Relaxed surfaces of Sc5HfN6 (C2/m)

Miller indices refer to the conventional cell with roughly a = 5.5 Å, b = 9.6 Å, c = 5.5 Å, beta = 109.5°. A slab's termination, or an adsorbate's site, needn't be the most stable one. Unless it was free, the lattice is the bulk crystal's, which may come from another functional.

A (131) slab with O added as an adsorbate (4 Hf, 24 N, 1 O and 20 Sc atoms), relaxed in RPBE with the first 24 atoms held:
49
Lattice="7.1871 0 0 2.875 8.626 0 0 0 21.8697" pbc="T T F"
Sc 0.013 0.007 6.34
N 5.028 0.717 6.329
Sc 2.86 1.444 6.336
N 0.726 2.159 6.29
Sc 5.761 2.878 6.339
N 3.602 3.631 6.283
N 6.435 5.046 6.29
N 2.192 6.454 6.283
Sc 7.188 7.182 6.343
N 5.02 7.873 6.285
Sc 1.434 4.304 6.354
Hf 4.307 5.751 6.39
N 7.167 0.009 8.535
Hf 5.031 0.722 8.541
N 2.896 1.428 8.526
Sc 0.726 2.154 8.542
N 5.743 2.852 8.529
N 4.314 5.753 8.496
N 7.194 7.212 8.53
Sc 3.592 3.582 8.553
N 8.621 4.312 8.557
Sc 6.478 5.025 8.558
Sc 9.332 6.473 8.557
Sc 5.027 7.922 8.563
N 5.025 7.902 10.708
N 5.025 0.72 10.798
N 0.73 2.179 10.84
Sc 5.738 2.875 10.845
N 3.568 3.607 10.823
N 6.488 5.026 10.832
N 2.158 6.443 10.835
Sc 2.856 1.389 10.88
Hf 1.447 4.314 10.851
Sc 4.333 5.797 10.878
Sc 7.143 7.207 10.87
Sc 2.917 8.607 10.864
N 7.158 0.014 13.035
N 2.883 1.463 13.047
N 5.752 2.875 13.043
N 8.619 4.314 13.012
N 4.319 5.722 13.043
N 7.218 7.181 13.048
Sc 5.049 0.721 13.058
Sc 7.898 2.147 13.068
Sc 3.611 3.585 13.052
Sc 6.45 5.029 13.071
Sc 9.326 6.49 13.074
Hf 5.038 7.908 13.523
O 5.011 7.904 15.335

A (131) slab with O added as an adsorbate (4 Hf, 24 N, 1 O and 20 Sc atoms), relaxed in RPBE with the first 24 atoms held:
49
Lattice="7.1871 0 0 2.875 8.626 0 0 0 21.8697" pbc="T T F"
Sc 0.013 0.007 6.34
N 5.028 0.717 6.329
Sc 2.86 1.444 6.336
N 0.726 2.159 6.29
Sc 5.761 2.878 6.339
N 3.602 3.631 6.283
N 6.435 5.046 6.29
N 2.192 6.454 6.283
Sc 7.188 7.182 6.343
N 5.02 7.873 6.285
Sc 1.434 4.304 6.354
Hf 4.307 5.751 6.39
N 7.167 0.009 8.535
Hf 5.031 0.722 8.541
N 2.896 1.428 8.526
Sc 0.726 2.154 8.542
N 5.743 2.852 8.529
N 4.314 5.753 8.496
N 7.194 7.212 8.53
Sc 3.592 3.582 8.553
N 8.621 4.312 8.557
Sc 6.478 5.025 8.558
Sc 9.332 6.473 8.557
Sc 5.027 7.922 8.563
N 5.004 0.717 10.788
N 0.732 2.198 10.815
Sc 5.749 2.878 10.824
N 3.565 3.588 10.813
N 6.521 5.032 10.825
Sc 4.318 5.782 10.843
N 2.157 6.448 10.77
N 5.022 7.896 10.834
Sc 2.883 8.587 10.838
Sc 2.849 1.405 10.861
Hf 1.464 4.358 10.879
Sc 7.193 7.19 10.894
N 7.105 0.108 12.908
N 4.387 5.628 12.914
Sc 5.03 0.727 13.019
Sc 7.879 2.15 13.022
N 5.738 2.87 13.035
Sc 3.621 3.591 13.023
N 1.463 4.306 13.042
Sc 6.474 5.024 13.05
N 2.831 1.386 13.083
N 7.127 7.211 13.145
Hf 4.983 7.871 13.303
Sc 2.349 6.576 13.454
O 3.77 7.278 14.77

A (131) slab (4 Hf, 24 N and 20 Sc atoms), relaxed in RPBE with the first 24 atoms held:
48
Lattice="7.1871 0 0 2.875 8.626 0 0 0 21.8697" pbc="T T F"
Sc 0.013 0.007 6.34
N 5.028 0.717 6.329
Sc 2.86 1.444 6.336
N 0.726 2.159 6.29
Sc 5.761 2.878 6.339
N 3.602 3.631 6.283
N 6.435 5.046 6.29
N 2.192 6.454 6.283
Sc 7.188 7.182 6.343
N 5.02 7.873 6.285
Sc 1.434 4.304 6.354
Hf 4.307 5.751 6.39
N 7.167 0.009 8.535
Hf 5.031 0.722 8.541
N 2.896 1.428 8.526
Sc 0.726 2.154 8.542
N 5.743 2.852 8.529
N 4.314 5.753 8.496
N 7.194 7.212 8.53
Sc 3.592 3.582 8.553
N 8.621 4.312 8.557
Sc 6.478 5.025 8.558
Sc 9.332 6.473 8.557
Sc 5.027 7.922 8.563
Sc 7.177 0.007 10.804
N 5.035 0.72 10.811
Sc 2.877 1.451 10.81
N 7.912 2.181 10.837
Sc 5.743 2.878 10.82
N 3.573 3.604 10.84
Hf 1.437 4.31 10.821
N 6.488 5.023 10.832
Sc 4.317 5.736 10.799
N 2.15 6.446 10.837
Sc 7.2 7.184 10.806
N 5.03 7.905 10.87
Sc 5.037 0.728 13.008
Sc 7.895 2.155 13.023
Sc 3.608 3.588 13.027
N 1.442 4.314 13.036
Sc 6.456 5.024 13.022
Sc 9.342 6.476 13.02
Hf 5.037 7.907 12.974
N 2.867 1.4 13.079
N 5.742 2.874 13.074
N 4.323 5.787 13.078
N 7.152 7.203 13.082
N 2.909 8.613 13.074

A (10-1) slab with O added as an adsorbate (4 Hf, 24 N, 1 O and 20 Sc atoms), relaxed in RPBE with the first 24 atoms held:
49
Lattice="6.4281 0 0 0 9.643 0 0 0 21.8772" pbc="T T F"
N 0.007 0 6.331
N 3.209 0 6.289
Sc 1.618 1.605 6.34
Sc 4.811 1.603 6.343
N 3.238 3.24 6.292
N 6.402 3.244 6.287
N 3.238 6.403 6.292
N 6.402 6.399 6.287
Sc 1.618 8.038 6.34
Sc 4.811 8.04 6.343
Sc 1.606 4.822 6.364
Hf 4.822 4.822 6.392
Sc 3.216 0 8.548
Hf 6.427 0 8.549
N 1.594 1.591 8.529
N 4.836 1.587 8.538
N 4.82 4.822 8.494
N 1.594 8.052 8.529
N 4.836 8.056 8.538
Sc 0.009 3.208 8.556
Sc 3.207 3.193 8.562
N 1.608 4.822 8.563
Sc 0.009 6.435 8.556
Sc 3.207 6.45 8.562
N 3.215 0 10.724
N 6.427 0 10.81
N 0.018 3.244 10.827
N 3.199 3.229 10.835
N 0.018 6.4 10.827
N 3.199 6.414 10.835
Sc 1.64 1.566 10.878
Sc 4.787 1.576 10.866
Hf 1.602 4.822 10.853
Sc 4.825 4.822 10.859
Sc 1.64 8.077 10.878
Sc 4.787 8.067 10.866
N 4.84 1.631 13.039
N 1.618 4.821 13.014
N 4.84 8.012 13.039
Sc 6.426 0 13.09
N 1.582 1.622 13.051
Sc 3.228 3.215 13.078
Sc 6.418 3.183 13.051
N 4.807 4.822 13.053
Sc 3.228 6.428 13.078
Sc 6.418 6.46 13.051
N 1.582 8.021 13.051
Hf 3.21 0 13.514
O 3.237 0 15.327

A (10-1) slab with O added as an adsorbate (4 Hf, 24 N, 1 O and 20 Sc atoms), relaxed in RPBE with the first 24 atoms held:
49
Lattice="6.4281 0 0 0 9.643 0 0 0 21.8772" pbc="T T F"
N 0.007 0 6.331
N 3.209 0 6.289
Sc 1.618 1.605 6.34
Sc 4.811 1.603 6.343
N 3.238 3.24 6.292
N 6.402 3.244 6.287
N 3.238 6.403 6.292
N 6.402 6.399 6.287
Sc 1.618 8.038 6.34
Sc 4.811 8.04 6.343
Sc 1.606 4.822 6.364
Hf 4.822 4.822 6.392
Sc 3.216 0 8.548
Hf 6.427 0 8.549
N 1.594 1.591 8.529
N 4.836 1.587 8.538
N 4.82 4.822 8.494
N 1.594 8.052 8.529
N 4.836 8.056 8.538
Sc 0.009 3.208 8.556
Sc 3.207 3.193 8.562
N 1.608 4.822 8.563
Sc 0.009 6.435 8.556
Sc 3.207 6.45 8.562
N 6.421 0 10.742
N 0.035 3.238 10.819
N 3.193 3.235 10.816
Hf 1.615 4.822 10.841
Sc 4.828 4.822 10.832
N 0.035 6.405 10.819
N 3.193 6.408 10.816
N 3.196 0 10.883
Sc 1.593 1.552 10.913
Sc 4.816 1.578 10.855
Sc 1.593 8.091 10.913
Sc 4.816 8.065 10.855
N 4.84 1.743 12.931
N 4.84 7.9 12.931
Sc 3.247 3.225 13.042
Sc 6.426 3.208 13.032
N 1.621 4.822 12.999
N 4.836 4.821 13.045
Sc 3.247 6.418 13.042
Sc 6.426 6.435 13.032
N 1.643 1.61 13.162
N 1.643 8.033 13.162
Hf 3.188 0 13.319
Sc 6.132 0 13.522
O 4.522 0 14.797

A (10-1) slab (4 Hf, 24 N and 20 Sc atoms), relaxed in RPBE with the first 24 atoms held:
48
Lattice="6.4281 0 0 0 9.643 0 0 0 21.8772" pbc="T T F"
N 0.007 0 6.331
N 3.209 0 6.289
Sc 1.618 1.605 6.34
Sc 4.811 1.603 6.343
N 3.238 3.24 6.292
N 6.402 3.244 6.287
N 3.238 6.403 6.292
N 6.402 6.399 6.287
Sc 1.618 8.038 6.34
Sc 4.811 8.04 6.343
Sc 1.606 4.822 6.364
Hf 4.822 4.822 6.392
Sc 3.216 0 8.548
Hf 6.427 0 8.549
N 1.594 1.591 8.529
N 4.836 1.587 8.538
N 4.82 4.822 8.494
N 1.594 8.052 8.529
N 4.836 8.056 8.538
Sc 0.009 3.208 8.556
Sc 3.207 3.193 8.562
N 1.608 4.822 8.563
Sc 0.009 6.435 8.556
Sc 3.207 6.45 8.562
N 0 0 10.812
Sc 1.6 1.614 10.818
Sc 4.83 1.628 10.813
N 0.014 3.231 10.846
N 3.201 3.235 10.837
Hf 1.61 4.822 10.824
Sc 4.821 4.822 10.825
N 0.014 6.412 10.846
N 3.201 6.408 10.837
Sc 1.6 8.029 10.818
Sc 4.83 8.015 10.813
N 3.216 0 10.881
Sc 0.002 0 13.01
Hf 3.214 0 12.983
Sc 3.225 3.22 13.031
Sc 6.418 3.217 13.034
N 1.602 4.822 13.045
Sc 3.225 6.423 13.031
Sc 6.418 6.426 13.034
N 1.634 1.577 13.087
N 4.799 1.582 13.083
N 4.829 4.822 13.086
N 1.634 8.066 13.087
N 4.799 8.061 13.083

A (131) slab (5 Hf, 30 N and 25 Sc atoms), relaxed in r2SCAN:
60
Lattice="7.1126 0 0 2.8451 8.5368 0 0 0 24.0487" pbc="T T F"
N 3.564 3.593 7.547
N 2.167 6.388 7.547
N 4.968 7.791 7.546
Sc 0.01 0.009 7.588
N 4.977 0.71 7.588
Sc 2.833 1.429 7.585
N 0.718 2.137 7.553
Sc 5.701 2.846 7.592
Sc 8.529 4.26 7.607
N 6.369 4.993 7.553
Hf 4.263 5.692 7.638
Sc 7.115 7.109 7.591
N 2.867 1.414 9.749
N 4.269 5.693 9.715
N 7.091 0.009 9.758
Hf 4.981 0.713 9.783
Sc 0.718 2.131 9.78
N 5.683 2.822 9.759
Sc 3.555 3.544 9.792
N 8.531 4.268 9.784
Sc 6.411 4.974 9.794
Sc 9.234 6.408 9.793
N 7.12 7.138 9.753
Sc 4.974 7.84 9.802
Sc 0 0 12.024
N 4.982 0.714 12.004
Sc 2.845 1.423 12.028
N 7.83 2.161 12.027
Sc 5.682 2.848 12.028
N 3.536 3.568 12.026
Hf 1.423 4.268 12.024
N 6.422 4.969 12.023
Sc 4.275 5.689 12.021
N 2.128 6.376 12.021
Sc 7.113 7.114 12.02
N 4.976 7.823 12.045
Sc 4.984 0.696 14.247
N 2.837 1.399 14.296
Sc 0.723 2.129 14.256
N 5.689 2.844 14.334
Sc 3.547 3.563 14.254
N 1.427 4.269 14.265
Sc 6.403 4.993 14.256
N 4.275 5.715 14.29
Sc 9.24 6.406 14.268
N 7.09 7.123 14.3
Hf 4.977 7.823 14.266
N 2.866 8.527 14.29
Hf 5.695 2.845 16.41
Sc 1.429 4.277 16.442
N 4.989 0.746 16.502
Sc 2.842 1.427 16.457
N 7.79 2.149 16.502
N 3.589 3.544 16.496
N 6.393 4.944 16.501
Sc 4.257 5.691 16.457
N 9.24 6.4 16.496
Sc 7.125 7.107 16.464
N 4.981 7.827 16.461
Sc 9.948 8.528 16.46

A (10-1) slab (5 Hf, 30 N and 25 Sc atoms), relaxed in r2SCAN:
60
Lattice="6.3617 0 0 0 9.5428 0 0 0 24.0558" pbc="T T F"
N 3.176 0 7.547
N 0.005 0 7.59
Sc 1.6 1.589 7.588
Sc 4.762 1.584 7.59
N 3.204 3.207 7.557
N 6.338 3.21 7.551
Sc 1.59 4.771 7.616
Hf 4.774 4.771 7.645
N 3.204 6.336 7.557
N 6.338 6.333 7.551
Sc 1.6 7.954 7.588
Sc 4.762 7.959 7.59
N 4.77 4.771 9.72
Sc 3.183 0 9.789
Hf 6.36 0 9.786
N 1.576 1.575 9.751
N 4.788 1.571 9.76
Sc 0.008 3.17 9.794
Sc 3.174 3.157 9.797
N 1.593 4.771 9.791
Sc 0.008 6.372 9.794
Sc 3.174 6.386 9.797
N 1.576 7.968 9.751
N 4.788 7.972 9.76
N 0 0 12.002
Sc 1.592 1.582 12.028
Sc 4.772 1.599 12.028
N 0.015 3.203 12.029
N 3.168 3.203 12.026
Hf 1.592 4.771 12.028
Sc 4.772 4.771 12.028
N 0.015 6.34 12.029
N 3.168 6.34 12.026
Sc 4.772 7.944 12.028
Sc 1.592 7.961 12.028
N 3.183 0 12.053
Sc 0 0 14.267
Hf 3.184 0 14.27
N 1.607 1.575 14.305
N 4.757 1.571 14.296
Sc 0.009 3.157 14.259
Sc 3.175 3.17 14.262
N 1.59 4.771 14.265
N 4.774 4.771 14.336
Sc 0.009 6.386 14.259
Sc 3.175 6.372 14.262
N 1.607 7.968 14.305
N 4.757 7.972 14.296
Sc 1.593 4.771 16.44
Hf 4.771 4.771 16.411
N 0.007 0 16.509
N 3.178 0 16.466
Sc 1.583 1.589 16.468
Sc 4.783 1.584 16.466
N 3.207 3.21 16.505
N 6.341 3.207 16.498
N 3.207 6.333 16.505
N 6.341 6.336 16.498
Sc 1.583 7.954 16.468
Sc 4.783 7.959 16.466
